Relaxed structures from a DFT study of one H2 molecule in amorphous SiOₓ with x = 1.5 (modelled as Si44O66)

They can include metastable forms, forms that only their symmetry keeps from distorting, and reference structures, such as a clean host or a free molecule. Many lattices were held, and may come from another functional. Learned potentials proposed many of the starting structures, and made any amorphous part.

A cell of the film with one added H2 (2 H, 66 O and 44 Si atoms), relaxed in r2SCAN+rVV10:
112
Lattice="12.1691 0.0529 -0.1121 0.053 12.0625 -0.1557 -0.1116 -0.1557 11.8774" pbc="T T T"
Si 7.68 4.588 -0.122
O 2.254 6.079 0.048
O 0.726 0.683 0.158
O 2.818 11.14 0.292
O 3.132 1.648 0.661
O 5.541 7.318 0.708
Si 1.854 7.529 0.667
O 0.244 7.718 0.748
O 8.693 10.953 0.787
Si 2.107 0.459 1.01
Si 11.275 6.633 0.965
O 6.868 0.924 1.207
O 7.681 4.857 1.472
O 12.104 5.353 1.565
Si 7.871 11.906 1.794
O 10.177 7.139 2.041
O 2.465 7.66 2.167
Si 5.481 7.04 2.322
O 1.845 0.413 2.612
O 6.922 10.902 2.626
O 8.905 0.66 2.816
O 2.403 5.116 2.839
Si 7.281 5.615 2.866
Si 3.294 6.502 2.989
O 5.699 8.521 3.025
O 8.315 8.656 3.012
Si 0.767 5.116 3.055
Si 9.065 7.213 3.242
O 10.855 2.435 3.407
Si 6.969 9.473 3.382
O 0.489 6.473 3.918
Si 9.842 1.272 3.959
O 6.822 4.457 3.952
Si 12.068 3.341 4.051
Si 1.726 0.839 4.194
O 1.241 2.391 4.313
H 3.382 9.588 4.334
H 3.58 10.277 4.545
O 10.755 0.077 4.588
O 3.423 6.825 4.578
O 3.175 0.786 4.925
O 5.049 2.641 4.957
O 7.001 9.835 4.951
O 8.845 1.913 5.054
O 0.781 8.753 5.247
Si 6.016 3.922 5.264
Si 0.247 7.208 5.337
Si 10.087 7.16 5.361
Si 0.051 11.962 5.377
O 5.598 0.051 5.479
O 11.559 3.857 5.504
Si 4.536 1.26 5.655
O 5.131 5.162 5.828
O 9.66 5.67 5.933
Si 4.213 6.505 5.971
Si 6.348 10.825 6.066
O 5.172 7.779 6.296
O 9.471 8.346 6.31
O 7.073 3.374 6.364
Si 0.57 9.937 6.351
Si 8.387 2.437 6.511
O 1.106 6.454 6.49
Si 10.537 4.479 6.594
O 11.96 0.935 6.738
O 9.551 3.34 7.156
Si 5.141 9.16 7.233
O 1.954 10.248 7.156
O 4.367 1.444 7.273
O 11.647 9.465 7.34
O 9.366 10.774 7.372
O 8.154 1.176 7.485
Si 2.415 6.516 7.472
Si 10.04 9.294 7.516
Si 7.966 11.636 7.55
O 11.386 5.065 7.824
O 3.088 3.536 8.13
Si 2.987 9.448 8.139
O 1.979 1.117 8.227
Si 0.373 1.2 8.324
O 2.393 7.93 8.312
Si 3.335 1.963 8.408
O 12.067 2.705 8.704
Si 2.318 4.759 8.958
Si 0.056 4.237 9.097
O 7.753 8.038 9.12
Si 6.253 8.667 9.214
O 12.022 0.211 9.319
Si 9.335 8.239 9.465
O 3.011 10.14 9.62
O 9.981 6.791 9.769
Si 7.372 11.353 9.797
O 3.808 1.771 9.945
O 5.337 7.582 10
O 6.338 10.078 10.036
O 11.519 4.702 10.375
O 6.556 0.629 10.461
Si 12.048 11.716 10.675
O 9.499 9.151 10.813
O 0.624 10.22 10.77
Si 10.305 5.654 10.89
Si 3.309 5.199 11.027
O 6.51 5.383 10.983
Si 2.209 9.951 11.019
O 9.017 4.708 11.124
Si 5.273 6.434 11.139
O 10.515 11.585 11.112
Si 9.153 10.713 11.159
Si 4.061 2.189 11.511
O 7.223 2.881 11.532
O 2.41 8.456 11.559
O 3.795 3.783 11.702
Si 6.295 1.576 11.752

A cell of the film with one added H2 (2 H, 66 O and 44 Si atoms), relaxed in r2SCAN+rVV10:
112
Lattice="12.1691 0.0529 -0.1121 0.053 12.0625 -0.1557 -0.1116 -0.1557 11.8774" pbc="T T T"
Si 7.673 4.599 -0.117
H 10.224 2.584 0.1
O 2.247 6.071 0.056
O 0.739 0.672 0.16
O 2.833 11.132 0.299
O 3.142 1.642 0.668
O 5.537 7.33 0.722
Si 1.853 7.525 0.672
H 10.482 2.419 0.779
O 0.242 7.714 0.752
O 8.698 10.951 0.798
Si 2.118 0.451 1.014
Si 11.276 6.627 0.973
O 6.885 0.934 1.218
O 7.681 4.867 1.477
O 12.107 5.349 1.576
Si 7.881 11.91 1.804
O 10.18 7.134 2.051
O 2.46 7.658 2.173
Si 5.48 7.051 2.337
O 1.85 0.408 2.617
O 6.928 10.907 2.635
O 8.921 0.656 2.826
O 2.411 5.117 2.847
Si 7.279 5.618 2.876
Si 3.295 6.509 3.001
O 5.696 8.534 3.044
O 8.314 8.654 3.01
Si 0.775 5.113 3.063
Si 9.067 7.212 3.25
O 10.878 2.42 3.423
Si 6.975 9.477 3.389
O 0.495 6.467 3.929
Si 9.856 1.263 3.973
O 6.814 4.452 3.952
Si 12.088 3.333 4.065
Si 1.737 0.829 4.201
O 1.262 2.385 4.331
O 10.762 0.064 4.603
O 3.422 6.822 4.591
O 3.186 0.753 4.928
O 5.046 2.629 4.964
O 7.022 9.836 4.959
O 8.859 1.91 5.063
Si 6.013 3.912 5.266
Si 0.257 7.209 5.344
O 0.797 8.753 5.256
Si 10.097 7.166 5.367
Si 0.061 11.956 5.388
O 5.615 0.047 5.495
O 11.571 3.855 5.513
Si 4.54 1.245 5.663
O 5.13 5.151 5.835
O 9.674 5.674 5.937
Si 4.216 6.497 5.98
Si 6.366 10.82 6.078
O 5.182 7.767 6.303
O 9.483 8.35 6.322
O 7.076 3.366 6.363
Si 0.584 9.933 6.364
Si 8.394 2.437 6.516
O 1.111 6.452 6.5
Si 10.545 4.481 6.6
O 11.971 0.934 6.745
O 9.554 3.346 7.16
Si 5.156 9.149 7.238
O 1.974 10.24 7.161
O 4.362 1.434 7.279
O 11.662 9.461 7.354
O 9.384 10.779 7.382
O 8.165 1.178 7.493
Si 2.421 6.51 7.481
Si 10.054 9.296 7.529
Si 7.983 11.637 7.561
O 11.393 5.064 7.833
O 3.085 3.527 8.14
Si 3.005 9.439 8.146
O 1.98 1.106 8.252
Si 0.374 1.196 8.335
O 2.405 7.924 8.322
Si 3.337 1.954 8.419
O 12.069 2.702 8.71
Si 2.32 4.753 8.968
Si 0.057 4.234 9.107
O 7.759 8.024 9.126
Si 6.263 8.663 9.222
O 12.011 0.21 9.327
Si 9.341 8.236 9.473
O 3.037 10.13 9.627
O 10.003 6.794 9.769
Si 7.388 11.354 9.807
O 3.821 1.768 9.953
O 5.337 7.591 10.014
O 6.354 10.078 10.037
O 11.511 4.69 10.384
O 6.573 0.628 10.475
Si 12.059 11.705 10.679
O 9.49 9.136 10.83
O 0.645 10.215 10.76
Si 10.306 5.655 10.894
Si 3.309 5.198 11.037
O 6.496 5.39 10.995
Si 2.227 9.944 11.023
O 9 4.732 11.114
O 10.533 11.553 11.128
Si 5.265 6.446 11.154
Si 9.161 10.702 11.173
Si 4.071 2.188 11.519
O 7.223 2.892 11.534
O 2.416 8.447 11.566
O 3.801 3.782 11.71
Si 6.306 1.579 11.762

A cell of the film with one added H2 (2 H, 66 O and 44 Si atoms), relaxed in r2SCAN+rVV10:
112
Lattice="12.1691 0.0529 -0.1121 0.053 12.0625 -0.1557 -0.1116 -0.1557 11.8774" pbc="T T T"
Si 7.673 4.601 -0.105
O 2.255 6.077 0.054
O 0.737 0.677 0.167
O 2.837 11.142 0.296
O 3.135 1.652 0.678
O 5.539 7.331 0.727
Si 1.856 7.528 0.673
O 0.245 7.716 0.749
O 8.68 10.935 0.794
Si 2.117 0.455 1.019
Si 11.279 6.629 0.972
O 6.879 0.927 1.221
O 7.677 4.876 1.487
O 12.112 5.353 1.574
Si 7.88 11.904 1.802
O 10.181 7.135 2.05
O 2.459 7.659 2.176
Si 5.479 7.058 2.342
O 1.853 0.402 2.622
O 6.933 10.912 2.651
O 8.935 0.652 2.806
O 2.417 5.118 2.845
Si 7.275 5.625 2.884
Si 3.296 6.512 3.003
O 5.695 8.541 3.046
O 8.316 8.655 3.013
Si 0.781 5.112 3.061
Si 9.07 7.214 3.252
O 10.888 2.421 3.404
Si 6.977 9.478 3.397
O 0.499 6.464 3.93
Si 9.863 1.269 3.954
O 6.804 4.456 3.953
Si 12.094 3.331 4.056
Si 1.738 0.826 4.205
O 1.268 2.384 4.329
O 10.76 0.073 4.603
O 3.42 6.824 4.593
O 3.185 0.748 4.937
O 8.858 1.927 5.032
O 5.044 2.625 4.969
O 7.024 9.83 4.968
Si 6.007 3.912 5.267
Si 0.259 7.206 5.345
O 0.796 8.75 5.254
Si 10.099 7.161 5.367
Si 0.057 11.956 5.39
O 5.616 0.043 5.501
O 11.572 3.848 5.505
Si 4.54 1.24 5.67
O 5.122 5.147 5.84
O 9.677 5.666 5.933
Si 4.214 6.496 5.982
Si 6.363 10.814 6.085
O 5.183 7.763 6.306
O 9.482 8.342 6.322
O 7.077 3.369 6.357
Si 0.581 9.93 6.362
Si 8.395 2.437 6.491
O 1.109 6.451 6.504
Si 10.549 4.473 6.594
O 11.969 0.925 6.753
O 9.556 3.334 7.15
Si 5.151 9.147 7.239
O 1.971 10.237 7.16
O 4.364 1.43 7.286
O 11.662 9.454 7.353
O 9.384 10.771 7.384
O 8.166 1.168 7.454
Si 2.42 6.509 7.485
Si 10.054 9.287 7.529
Si 7.986 11.634 7.558
O 11.392 5.054 7.831
O 3.077 3.519 8.143
Si 3.001 9.437 8.147
O 1.984 1.088 8.256
Si 0.378 1.187 8.341
O 2.402 7.922 8.327
Si 3.334 1.947 8.424
O 12.089 2.701 8.706
Si 2.322 4.751 8.971
Si 0.061 4.232 9.108
O 7.757 8.027 9.123
Si 6.263 8.67 9.223
O 12.006 0.208 9.337
Si 9.339 8.228 9.472
H 9.422 2 9.61
O 3.035 10.132 9.626
O 9.986 6.78 9.773
Si 7.398 11.365 9.806
O 3.814 1.766 9.96
O 5.341 7.602 10.023
O 6.362 10.089 10.029
H 9.55 1.928 10.34
O 11.511 4.684 10.383
O 6.576 0.635 10.477
Si 12.058 11.704 10.69
O 9.494 9.133 10.826
O 0.647 10.216 10.768
Si 10.306 5.646 10.899
Si 3.316 5.2 11.037
O 6.512 5.402 10.996
Si 2.23 9.948 11.025
O 9.012 4.712 11.143
Si 5.273 6.45 11.157
Si 9.162 10.697 11.175
O 10.538 11.546 11.159
Si 4.067 2.188 11.525
O 7.205 2.898 11.559
O 2.422 8.453 11.571
O 3.807 3.784 11.713
Si 6.298 1.577 11.768

A cell of the film with one added H2 (2 H, 66 O and 44 Si atoms), relaxed in r2SCAN+rVV10:
112
Lattice="12.1691 0.0529 -0.1121 0.053 12.0625 -0.1557 -0.1116 -0.1557 11.8774" pbc="T T T"
Si 7.734 4.571 -0.084
O 2.31 6.061 0.065
O 0.773 0.664 0.168
O 2.866 11.121 0.302
O 3.177 1.63 0.668
O 5.598 7.302 0.739
Si 1.907 7.513 0.678
O 0.297 7.699 0.761
O 8.744 10.948 0.811
Si 2.154 0.44 1.019
Si 11.329 6.615 0.984
O 6.903 0.907 1.232
O 7.743 4.844 1.51
O 12.161 5.334 1.581
Si 7.918 11.9 1.817
O 10.236 7.123 2.064
O 2.518 7.649 2.178
H 4.528 3.552 2.254
H 5.233 3.346 2.388
Si 5.536 7.028 2.355
O 1.892 0.396 2.622
O 6.977 10.892 2.654
O 8.953 0.662 2.833
O 2.461 5.108 2.857
Si 7.344 5.605 2.905
Si 3.348 6.499 3.009
O 8.373 8.648 3.02
Si 0.824 5.105 3.072
O 5.754 8.513 3.056
Si 9.123 7.206 3.262
O 10.911 2.427 3.434
Si 7.029 9.461 3.404
O 0.544 6.465 3.927
Si 9.896 1.262 3.979
O 6.917 4.449 4.008
Si 12.132 3.328 4.071
Si 1.787 0.822 4.205
O 1.304 2.376 4.327
O 10.811 0.06 4.592
O 3.478 6.813 4.598
O 3.244 0.76 4.92
O 5.128 2.617 4.995
O 7.076 9.815 4.975
O 8.903 1.894 5.083
Si 6.087 3.904 5.302
Si 0.305 7.202 5.345
O 0.837 8.748 5.254
Si 10.147 7.152 5.38
Si 0.103 11.95 5.39
O 5.662 0.023 5.5
O 11.632 3.848 5.527
Si 4.598 1.23 5.669
O 5.187 5.141 5.848
O 9.725 5.657 5.943
Si 4.273 6.487 5.987
Si 6.419 10.804 6.09
O 5.237 7.757 6.314
O 9.535 8.33 6.342
O 7.138 3.358 6.41
Si 0.629 9.926 6.366
Si 8.454 2.421 6.542
O 1.163 6.445 6.495
Si 10.602 4.47 6.611
O 11.995 0.925 6.747
O 9.621 3.328 7.175
O 2.024 10.228 7.156
O 4.41 1.408 7.284
Si 5.205 9.137 7.252
O 11.715 9.449 7.362
O 9.434 10.758 7.402
O 8.227 1.16 7.516
Si 2.472 6.499 7.478
Si 10.109 9.277 7.547
Si 8.034 11.62 7.576
O 11.444 5.063 7.843
Si 3.048 9.428 8.149
O 2.016 1.099 8.224
O 3.149 3.508 8.166
Si 0.412 1.19 8.332
O 2.452 7.911 8.323
Si 3.38 1.927 8.42
O -0.052 2.644 8.825
Si 2.372 4.745 8.963
Si 0.11 4.228 9.114
O 7.811 8.031 9.137
Si 6.309 8.652 9.238
O 12.06 0.203 9.33
Si 9.393 8.222 9.493
O 3.068 10.121 9.628
O 10.027 6.769 9.793
Si 7.43 11.335 9.819
O 3.854 1.699 9.95
O 5.4 7.567 10.031
O 6.388 10.067 10.054
O 11.57 4.684 10.394
O 6.627 0.618 10.482
Si 12.097 11.699 10.683
O 9.549 9.126 10.848
O 0.677 10.205 10.768
Si 10.356 5.631 10.913
Si 3.359 5.191 11.027
O 6.566 5.368 11.02
Si 2.26 9.933 11.025
O 10.567 11.561 11.129
O 9.07 4.684 11.156
Si 5.33 6.419 11.17
Si 9.204 10.691 11.184
Si 4.105 2.155 11.505
O 7.267 2.868 11.575
O 2.458 8.437 11.566
O 3.819 3.748 11.653
Si 6.339 1.559 11.772

A cell of the film with one added H2 (2 H, 66 O and 44 Si atoms), relaxed in r2SCAN+rVV10:
112
Lattice="12.1691 0.0529 -0.1121 0.053 12.0625 -0.1557 -0.1116 -0.1557 11.8774" pbc="T T T"
Si 6.366 1.742 -0.075
Si 7.62 4.609 -0.077
H 10.119 2.56 0.121
O 2.202 6.076 0.108
O 0.685 0.672 0.22
O 2.786 11.139 0.35
O 3.089 1.649 0.719
H 10.562 2.411 0.701
Si 1.804 7.529 0.722
O 5.486 7.334 0.766
O 0.193 7.715 0.799
O 8.653 10.958 0.839
Si 11.227 6.627 1.018
Si 2.069 0.455 1.069
O 6.84 0.94 1.256
O 7.623 4.878 1.517
O 12.058 5.349 1.623
Si 7.835 11.916 1.844
O 10.128 7.133 2.094
O 2.407 7.665 2.225
Si 5.427 7.06 2.381
O 1.806 0.413 2.672
O 6.882 10.915 2.676
O 8.874 0.661 2.868
O 2.364 5.122 2.895
Si 7.224 5.625 2.918
Si 3.245 6.516 3.048
O 8.262 8.656 3.049
Si 0.728 5.115 3.11
O 5.643 8.545 3.082
Si 9.015 7.215 3.293
Si 6.925 9.484 3.429
O 10.847 2.413 3.457
Si 9.814 1.268 4.011
O 6.754 4.456 3.989
O 0.444 6.468 3.976
Si 12.045 3.333 4.109
Si 1.689 0.833 4.256
O 1.222 2.391 4.387
O 10.709 0.065 4.649
O 3.372 6.829 4.638
O 3.135 0.749 4.989
O 4.991 2.632 5.008
O 6.972 9.839 5
O 8.822 1.932 5.096
Si 5.959 3.915 5.306
O 0.748 8.756 5.3
Si 0.207 7.213 5.39
Si 10.046 7.169 5.41
Si 0.006 11.958 5.436
O 5.569 0.052 5.54
O 11.513 3.85 5.553
Si 4.492 1.248 5.713
O 5.077 5.154 5.878
O 9.625 5.676 5.978
Si 4.166 6.5 6.027
Si 6.316 10.821 6.121
O 7.026 3.369 6.397
O 5.132 7.77 6.352
O 9.429 8.351 6.365
Si 0.532 9.935 6.41
O 1.06 6.457 6.547
Si 8.346 2.443 6.552
Si 10.494 4.482 6.643
O 11.91 0.932 6.796
O 9.499 3.353 7.208
O 1.92 10.245 7.21
O 4.325 1.441 7.33
Si 5.103 9.155 7.283
O 11.61 9.458 7.397
O 9.335 10.78 7.426
O 8.116 1.178 7.52
Si 2.37 6.515 7.528
Si 10.002 9.296 7.572
Si 7.934 11.64 7.6
O 11.347 5.064 7.872
O 3.051 3.537 8.194
Si 2.952 9.444 8.195
O 1.933 1.122 8.272
Si 0.328 1.2 8.379
O 2.354 7.929 8.369
Si 3.292 1.961 8.464
O 12.018 2.703 8.758
Si 2.272 4.758 9.015
Si 0.009 4.236 9.15
O 7.705 8.031 9.175
Si 6.21 8.673 9.267
O 11.988 0.211 9.378
Si 9.288 8.239 9.517
O 2.982 10.135 9.677
O 9.948 6.797 9.814
Si 7.337 11.363 9.847
O 3.758 1.762 10.002
O 5.281 7.604 10.06
O 6.301 10.089 10.079
O 11.464 4.698 10.425
O 6.524 0.64 10.511
Si 12.013 11.709 10.731
O 0.595 10.216 10.821
Si 10.257 5.658 10.938
O 9.442 9.143 10.871
O 6.451 5.404 11.03
Si 3.259 5.203 11.084
Si 2.178 9.948 11.076
O 8.953 4.733 11.161
Si 5.215 6.453 11.196
Si 9.111 10.709 11.212
O 10.482 11.562 11.161
Si 4.017 2.189 11.565
O 7.165 2.903 11.574
O 2.37 8.452 11.618
O 3.752 3.784 11.751

A cell of the film with one added H2 (2 H, 66 O and 44 Si atoms), relaxed in r2SCAN+rVV10:
112
Lattice="11.8016 -0.0292 0.0445 -0.0291 11.7264 -0.1155 0.044 -0.115 11.9625" pbc="T T T"
Si 2.702 10.801 -0.05
O 5.681 7.799 0.264
O 8.386 2.557 0.438
O 10.648 1.231 0.536
Si 2.436 7.65 0.482
Si 4.548 6.684 0.618
O 10.433 5.021 0.701
O 7.778 5.116 0.725
Si 7.2 3.588 0.812
Si 9.139 5.962 0.987
O 8.873 9.582 1.012
O 6.407 11.438 0.973
Si 11.014 0.935 2.075
Si 2.101 11.539 2.127
O 0.803 0.769 2.16
O 4.793 6.112 2.153
O 9.211 6.491 2.519
Si 9.142 10.119 2.508
Si 6.244 10.996 2.538
O 10.22 11.329 2.489
Si 1.484 7.67 2.642
O 5.351 9.609 2.608
O 11.713 7.211 2.72
O 3.36 0.659 2.908
O 10.555 2.227 2.948
Si 6.669 3.061 2.973
O 7.733 10.655 3.118
O 5.256 2.325 3.203
O 7.911 2.055 3.404
O 2.485 6.601 3.433
Si 10.252 7.365 3.413
O 9.755 8.916 3.413
Si 4.128 6.691 3.543
Si 4.807 0.826 3.625
Si 1.818 9.775 3.642
Si 4.694 8.898 3.929
Si 9.381 2.437 4.043
O 6.693 4.319 4.011
O 3.321 9.694 4.347
O 9.231 4.006 4.527
H 2.609 3.208 4.675
O 0.736 10.128 4.808
H 1.943 2.992 4.937
O 4.637 5.924 4.871
O 10.352 6.822 4.921
O 4.651 0.719 5.235
Si 7.765 4.341 5.203
O 5.722 9.069 5.171
O 11.179 0.486 5.827
Si 9.751 1.23 5.934
O 8.55 0.13 6.026
O 7.765 5.749 5.973
Si 0.303 10.994 6.121
O 7.485 3.169 6.324
Si 4.316 5.694 6.436
Si 10.699 6.592 6.491
O 2.712 5.864 6.585
O 0.059 5.487 6.658
Si 6.065 9.627 6.666
Si 4.292 0.438 6.795
O 4.786 4.19 6.809
O 9.274 9.519 6.899
Si 8.098 10.642 6.893
O 11.363 7.952 7.081
O 4.967 10.763 7.136
O 9.693 2.176 7.286
Si 2.03 0.362 7.405
Si 8.594 5.98 7.383
Si 10.829 9.459 7.434
Si 1.457 5.376 7.498
O 5.08 6.705 7.454
O 1.443 1.902 7.56
O 4.882 1.688 7.689
Si 8.348 3.007 7.71
Si 4.364 3.201 8.037
Si 6.171 7.744 8.082
O 8.659 4.538 8.187
O 7.673 7.06 8.178
Si 2.035 3.249 8.34
O 7.987 11.238 8.406
O 7.561 2.144 8.833
O 1.477 6.422 8.753
O 2.029 11.395 8.789
O 5.061 3.791 9.391
Si 7.757 0.699 9.573
O 5.843 8.154 9.625
Si 10.961 9.513 9.75
Si 0.646 6.749 10.094
O 0.057 8.239 10.088
O 11.293 5.573 10.251
O 11.697 10.844 10.333
Si 1.385 11.546 10.281
O 9.516 9.311 10.448
O 6.493 0.289 10.494
O 9.1 0.794 10.467
Si 1.881 2.912 10.675
O 10.346 3.107 10.731
O 1.321 1.395 10.793
Si 4.775 3.847 10.985
Si 6.373 8.677 11.091
O 3.387 3.058 11.303
Si 11.201 4.355 11.324
O 1.618 6.653 11.376
Si 9.654 1.865 11.527
O 4.683 5.376 11.489
Si 5.83 10.964 11.458
O 4.233 11.236 11.51
O 0.897 3.844 11.587
Si 8.658 8.597 11.622
O 6.026 3.186 11.749
O 9.213 7.092 11.916
O 2.72 9.051 11.876

A cell of the film with one added H2 (2 H, 66 O and 44 Si atoms), relaxed in r2SCAN+rVV10:
112
Lattice="11.8016 -0.0292 0.0445 -0.0291 11.7264 -0.1155 0.044 -0.115 11.9625" pbc="T T T"
Si 2.711 10.797 -0.048
O 5.692 7.791 0.26
O 8.391 2.552 0.428
O 10.651 1.224 0.535
Si 2.443 7.646 0.48
Si 4.556 6.681 0.617
O 10.437 5.012 0.702
O 7.782 5.111 0.724
Si 7.206 3.582 0.81
Si 9.144 5.955 0.988
O 8.874 9.574 1.012
O 6.416 11.432 0.973
Si 11.02 0.927 2.073
Si 2.108 11.535 2.126
O 0.809 0.761 2.153
O 4.8 6.107 2.151
O 9.217 6.482 2.52
Si 9.148 10.111 2.507
Si 6.251 10.987 2.537
O 10.228 11.319 2.486
Si 1.491 7.664 2.64
O 5.366 9.596 2.603
O 11.72 7.203 2.722
O 3.359 0.657 2.918
O 10.564 2.217 2.948
Si 6.68 3.05 2.97
O 7.741 10.651 3.119
O 5.269 2.312 3.192
O 7.921 2.045 3.403
O 2.492 6.596 3.432
Si 10.258 7.357 3.413
O 9.76 8.907 3.412
Si 4.135 6.685 3.541
Si 4.813 0.818 3.624
Si 1.825 9.769 3.638
Si 4.703 8.891 3.924
Si 9.39 2.426 4.044
O 6.7 4.307 4.009
O 3.332 9.692 4.333
O 9.239 3.994 4.529
O 0.747 10.12 4.808
O 4.644 5.918 4.87
O 10.357 6.812 4.921
O 4.662 0.719 5.235
Si 7.772 4.33 5.202
O 5.728 9.064 5.168
O 11.18 0.463 5.841
Si 9.758 1.218 5.937
O 8.549 0.127 6.031
O 7.769 5.738 5.971
Si 0.318 10.978 6.127
O 7.491 3.158 6.323
Si 4.319 5.683 6.433
Si 10.702 6.578 6.49
O 2.713 5.848 6.579
O 0.062 5.472 6.659
Si 6.073 9.617 6.665
Si 4.305 0.433 6.794
O 4.788 4.178 6.806
O 9.29 9.514 6.892
Si 8.108 10.631 6.893
O 11.369 7.935 7.082
O 4.986 10.762 7.137
O 9.702 2.169 7.286
H 2.477 8.581 7.252
Si 2.043 0.36 7.401
Si 8.596 5.969 7.382
Si 10.843 9.445 7.434
O 1.459 1.904 7.529
Si 1.46 5.359 7.497
O 5.081 6.692 7.455
H 2.83 9.139 7.6
O 4.891 1.681 7.691
Si 8.354 2.997 7.708
Si 4.372 3.194 8.039
Si 6.172 7.733 8.08
O 8.662 4.528 8.187
O 7.676 7.051 8.175
Si 2.042 3.238 8.338
O 7.998 11.222 8.409
O 7.568 2.131 8.83
O 1.484 6.401 8.754
O 2.053 11.429 8.8
O 5.07 3.787 9.39
Si 7.767 0.688 9.571
O 5.846 8.149 9.621
Si 10.976 9.506 9.747
Si 0.656 6.742 10.094
O 0.08 8.236 10.081
O 11.293 5.575 10.254
O 11.712 10.841 10.32
Si 1.394 11.551 10.286
O 6.504 0.28 10.494
O 9.112 0.787 10.463
O 9.535 9.302 10.453
Si 1.884 2.908 10.675
O 10.356 3.102 10.729
O 1.317 1.395 10.813
Si 4.78 3.843 10.983
Si 6.382 8.67 11.088
O 3.392 3.054 11.298
Si 11.206 4.353 11.323
O 1.628 6.646 11.375
Si 9.662 1.86 11.523
O 4.687 5.372 11.486
Si 5.84 10.956 11.458
O 4.243 11.228 11.508
O 0.905 3.849 11.582
Si 8.667 8.589 11.62
O 6.029 3.181 11.751
O 9.221 7.085 11.918
O 2.722 9.047 11.873

A cell of the film with one added H2 (2 H, 66 O and 44 Si atoms), relaxed in r2SCAN+rVV10:
112
Lattice="11.8016 -0.0292 0.0445 -0.0291 11.7264 -0.1155 0.044 -0.115 11.9625" pbc="T T T"
Si 2.694 10.808 -0.06
O 5.671 7.802 0.25
O 8.382 2.56 0.419
O 10.635 1.221 0.521
Si 2.426 7.656 0.472
Si 4.537 6.689 0.606
O 10.434 5.027 0.689
O 7.778 5.121 0.705
Si 7.198 3.594 0.793
Si 9.137 5.968 0.972
O 8.851 9.58 1.009
O 6.4 11.443 0.965
O 0.785 0.767 2.149
Si 10.996 0.933 2.062
O 4.78 6.117 2.141
Si 2.086 11.543 2.116
O 9.202 6.494 2.505
Si 9.123 10.12 2.504
Si 6.228 11.001 2.529
O 10.201 11.329 2.481
Si 1.473 7.675 2.632
O 5.335 9.614 2.593
O 11.701 7.219 2.712
O 3.335 0.672 2.906
O 10.536 2.228 2.927
Si 6.659 3.065 2.952
O 7.715 10.658 3.115
O 5.245 2.327 3.164
O 7.895 2.057 3.39
O 2.471 6.602 3.424
Si 10.239 7.368 3.404
O 9.736 8.917 3.41
Si 4.114 6.696 3.53
Si 4.791 0.837 3.608
Si 1.807 9.78 3.632
Si 4.68 8.903 3.914
Si 9.366 2.44 4.027
O 6.676 4.32 3.994
O 3.31 9.702 4.337
H 2.086 3.044 4.543
O 9.214 4.009 4.51
H 2.004 3.784 4.586
O 0.725 10.133 4.799
O 4.627 5.934 4.86
O 10.34 6.82 4.91
O 4.638 0.747 5.22
Si 7.748 4.343 5.187
O 5.711 9.072 5.154
O 11.161 0.485 5.82
Si 9.738 1.238 5.921
O 8.531 0.145 6.019
O 7.748 5.752 5.956
Si 0.292 10.998 6.113
O 7.471 3.17 6.308
Si 4.303 5.7 6.423
Si 10.683 6.594 6.481
O 2.698 5.867 6.569
Si 6.053 9.634 6.648
O 0.046 5.491 6.652
Si 4.281 0.451 6.778
O 4.776 4.197 6.796
O 9.265 9.53 6.881
Si 8.085 10.649 6.878
O 11.345 7.954 7.07
O 4.956 10.773 7.111
O 9.683 2.188 7.27
Si 2.021 0.372 7.391
Si 8.575 5.983 7.367
O 5.061 6.714 7.443
Si 10.817 9.463 7.423
O 1.437 1.912 7.542
Si 1.445 5.382 7.489
O 4.871 1.695 7.678
Si 8.333 3.012 7.695
Si 4.355 3.21 8.024
Si 6.155 7.753 8.068
O 8.638 4.543 8.174
O 7.658 7.067 8.16
Si 2.026 3.257 8.328
O 7.972 11.236 8.395
O 1.47 6.432 8.741
O 7.548 2.144 8.816
O 2.027 11.407 8.776
O 5.054 3.802 9.376
Si 7.747 0.702 9.559
O 5.832 8.162 9.612
Si 10.95 9.519 9.739
Si 0.637 6.755 10.082
O 0.043 8.243 10.075
O 11.289 5.573 10.236
O 11.694 10.849 10.315
Si 1.38 11.552 10.267
O 9.095 0.8 10.445
O 9.509 9.325 10.447
O 6.487 0.293 10.487
Si 1.877 2.916 10.662
O 10.349 3.108 10.722
O 1.312 1.4 10.784
Si 4.769 3.853 10.97
Si 6.364 8.681 11.079
O 3.385 3.056 11.287
Si 11.201 4.358 11.313
O 1.607 6.662 11.366
Si 9.649 1.865 11.51
O 4.67 5.38 11.477
Si 5.824 10.968 11.45
O 4.227 11.24 11.503
O 0.898 3.85 11.577
Si 8.649 8.601 11.613
O 6.024 3.194 11.73
O 9.214 7.099 11.903
O 2.709 9.058 11.869
